Relaxed structures: Fm-3m Au(111) on Fm-3m Rb2S(110)

17 cells of Au(111) on 3 of Rb2S(110), with [2-31] along [001]; the film is strained by +2.5% and −1.0% in the plane and −1.1% along its normal. The learned potential PET-MAD placed the film on the substrate, for up to three pairs of terminations. DFT then relaxed up to 6 Å on each side of the interface, with the rest of the substrate held and the rest of the film rigid, and the same atoms of each slab alone.

The interface (Au85Rb42S21), relaxed in r2SCAN+rVV10:
148
Lattice="0 7.7169 0 -16.3699 0 0 0 0 43.2" pbc="T T F"
Rb -13.646 1.824 7.232
Rb -8.189 1.824 7.232
Rb -2.733 1.824 7.232
Rb -13.645 5.889 7.232
Rb -8.188 5.889 7.232
Rb -2.732 5.889 7.232
S -10.922 7.713 7.464
S -5.465 7.713 7.464
S -0.009 7.713 7.464
S -13.648 3.857 9.909
S -8.192 3.857 9.909
S -2.735 3.857 9.909
Rb -10.916 1.948 10.055
Rb -5.459 1.948 10.055
Rb -0.003 1.948 10.055
Rb -10.918 5.764 10.061
Rb -5.461 5.764 10.061
Rb -0.005 5.764 10.061
S -10.913 0 12.741
S -5.457 0 12.741
S 0 0 12.741
Rb -13.642 1.929 12.741
Rb -8.185 1.929 12.741
Rb -2.728 1.929 12.741
Rb -13.642 5.788 12.741
Rb -8.185 5.788 12.741
Rb -2.728 5.788 12.741
Rb -10.913 1.929 15.469
Rb -5.457 1.929 15.469
Rb 0 1.929 15.469
S -13.642 3.858 15.469
S -8.185 3.858 15.469
S -2.728 3.858 15.469
Rb -10.913 5.788 15.469
Rb -5.457 5.788 15.469
Rb 0 5.788 15.469
S -10.913 0 18.197
S -5.457 0 18.197
S 0 0 18.197
Rb -13.642 1.929 18.197
Rb -8.185 1.929 18.197
Rb -2.728 1.929 18.197
Rb -13.642 5.788 18.197
Rb -8.185 5.788 18.197
Rb -2.728 5.788 18.197
Rb -5.443 1.945 20.937
Rb -16.362 2.002 20.926
S -8.194 3.798 20.88
S -13.634 3.855 20.855
S -2.71 3.9 20.88
Rb -10.905 5.705 20.923
Rb -5.463 5.746 20.927
Rb -16.352 5.829 20.948
Rb -10.922 1.872 20.956
Rb -8.244 1.796 23.595
Rb -13.535 1.96 23.589
Rb -2.763 1.987 23.602
Rb -13.722 5.748 23.584
Rb -8.143 5.693 23.61
Rb -2.641 5.893 23.597
S -5.448 7.691 23.614
S -16.306 0.171 23.69
S -10.954 7.528 23.694
Au -16.086 0.851 26.117
Au -11.188 6.844 26.127
Au -5.448 7.694 26.116
Au -10.256 1.854 26.517
Au -4.469 2.708 26.525
Au -1.569 3.144 26.527
Au -15.049 3.599 26.465
Au -12.161 4.066 26.463
Au -9.295 4.522 26.532
Au -6.374 4.937 26.522
Au -0.595 5.805 26.522
Au -2.579 0.397 26.6
Au -7.343 2.284 26.625
Au -3.515 5.373 26.624
Au -8.317 7.274 26.595
Au -13.162 1.347 26.671
Au -14.096 6.327 26.66
Au -5.744 1.556 28.84
Au -16.343 2.441 28.793
Au -12.448 5.732 28.837
Au -9.657 6.174 28.845
Au -6.702 6.627 28.828
Au -0.935 7.505 28.835
Au -14.486 0.264 28.89
Au -11.525 0.674 28.855
Au -8.67 1.186 28.901
Au -2.868 2.075 28.896
Au -13.482 3.022 28.909
Au -10.617 3.431 28.893
Au -7.717 3.935 28.923
Au -4.838 4.311 28.921
Au -1.905 4.8 28.918
Au -15.415 5.21 28.913
Au -3.895 7.064 28.864
Au -9.984 0.097 31.199
Au -7.095 0.55 31.199
Au -4.206 1.004 31.199
Au -1.317 1.458 31.199
Au -14.798 1.912 31.199
Au -11.91 2.366 31.199
Au -9.021 2.82 31.199
Au -6.132 3.274 31.199
Au -3.243 3.728 31.199
Au -0.354 4.182 31.199
Au -13.835 4.636 31.199
Au -10.947 5.09 31.199
Au -8.058 5.544 31.199
Au -5.169 5.998 31.199
Au -2.28 6.452 31.199
Au -15.761 6.905 31.199
Au -12.872 7.359 31.199
Au -2.611 0.391 33.542
Au -16.092 0.845 33.542
Au -13.203 1.299 33.542
Au -10.315 1.753 33.542
Au -7.426 2.207 33.542
Au -4.537 2.661 33.542
Au -1.648 3.115 33.542
Au -15.129 3.569 33.542
Au -12.24 4.022 33.542
Au -9.352 4.476 33.542
Au -6.463 4.93 33.542
Au -3.574 5.384 33.542
Au -0.685 5.838 33.542
Au -14.166 6.292 33.542
Au -11.277 6.746 33.542
Au -8.389 7.2 33.542
Au -5.5 7.654 33.542
Au -14.495 0.238 35.938
Au -11.606 0.692 35.938
Au -8.717 1.145 35.938
Au -5.828 1.599 35.938
Au -2.939 2.053 35.938
Au -0.051 2.507 35.938
Au -13.532 2.961 35.938
Au -10.643 3.415 35.938
Au -7.754 3.869 35.938
Au -4.865 4.323 35.938
Au -1.976 4.777 35.938
Au -15.458 5.231 35.938
Au -12.569 5.685 35.938
Au -9.68 6.139 35.938
Au -6.791 6.593 35.938
Au -3.902 7.047 35.938
Au -1.014 7.5 35.938

The strained slab of Fm-3m Au(111) alone (Au85), relaxed in r2SCAN+rVV10:
85
Lattice="0 7.7169 0 -16.3699 0 0 0 0 23.04" pbc="T T F"
Au -2.507 0.411 6.84
Au -15.989 0.864 6.839
Au -13.102 1.322 6.839
Au -10.212 1.776 6.84
Au -7.322 2.228 6.841
Au -4.433 2.681 6.841
Au -1.543 3.134 6.84
Au -15.024 3.588 6.839
Au -12.137 4.046 6.839
Au -9.248 4.499 6.84
Au -6.359 4.951 6.841
Au -3.469 5.404 6.841
Au -0.58 5.857 6.84
Au -14.063 6.314 6.84
Au -11.174 6.769 6.84
Au -8.286 7.222 6.84
Au -5.396 7.674 6.84
Au -14.427 0.25 9.204
Au -11.538 0.705 9.204
Au -8.649 1.158 9.204
Au -5.76 1.611 9.204
Au -2.87 2.065 9.204
Au -16.35 2.519 9.204
Au -13.462 2.975 9.204
Au -10.574 3.428 9.204
Au -7.685 3.882 9.204
Au -4.796 4.335 9.204
Au -1.907 4.788 9.204
Au -15.388 5.242 9.204
Au -12.5 5.699 9.204
Au -9.611 6.151 9.204
Au -6.722 6.605 9.204
Au -3.833 7.059 9.204
Au -0.945 7.512 9.204
Au -9.973 0.084 11.524
Au -7.084 0.538 11.524
Au -4.195 0.992 11.524
Au -1.306 1.446 11.524
Au -14.787 1.899 11.524
Au -11.899 2.353 11.524
Au -9.01 2.807 11.524
Au -6.121 3.261 11.524
Au -3.232 3.715 11.524
Au -0.343 4.169 11.524
Au -13.825 4.623 11.524
Au -10.936 5.077 11.524
Au -8.047 5.531 11.524
Au -5.158 5.985 11.524
Au -2.269 6.439 11.524
Au -15.75 6.893 11.524
Au -12.862 7.347 11.524
Au -2.6 0.378 13.867
Au -16.081 0.832 13.867
Au -13.192 1.286 13.867
Au -10.304 1.74 13.867
Au -7.415 2.194 13.867
Au -4.526 2.648 13.867
Au -1.637 3.102 13.867
Au -15.118 3.556 13.867
Au -12.229 4.01 13.867
Au -9.341 4.464 13.867
Au -6.452 4.918 13.867
Au -3.563 5.372 13.867
Au -0.674 5.825 13.867
Au -14.155 6.279 13.867
Au -11.267 6.733 13.867
Au -8.378 7.187 13.867
Au -5.489 7.641 13.867
Au -14.484 0.225 16.264
Au -11.595 0.679 16.264
Au -8.706 1.133 16.264
Au -5.817 1.587 16.264
Au -2.928 2.041 16.264
Au -0.04 2.494 16.264
Au -13.521 2.948 16.264
Au -10.632 3.402 16.264
Au -7.743 3.856 16.264
Au -4.854 4.31 16.264
Au -1.966 4.764 16.264
Au -15.447 5.218 16.264
Au -12.558 5.672 16.264
Au -9.669 6.126 16.264
Au -6.78 6.58 16.264
Au -3.891 7.034 16.264
Au -1.003 7.488 16.264
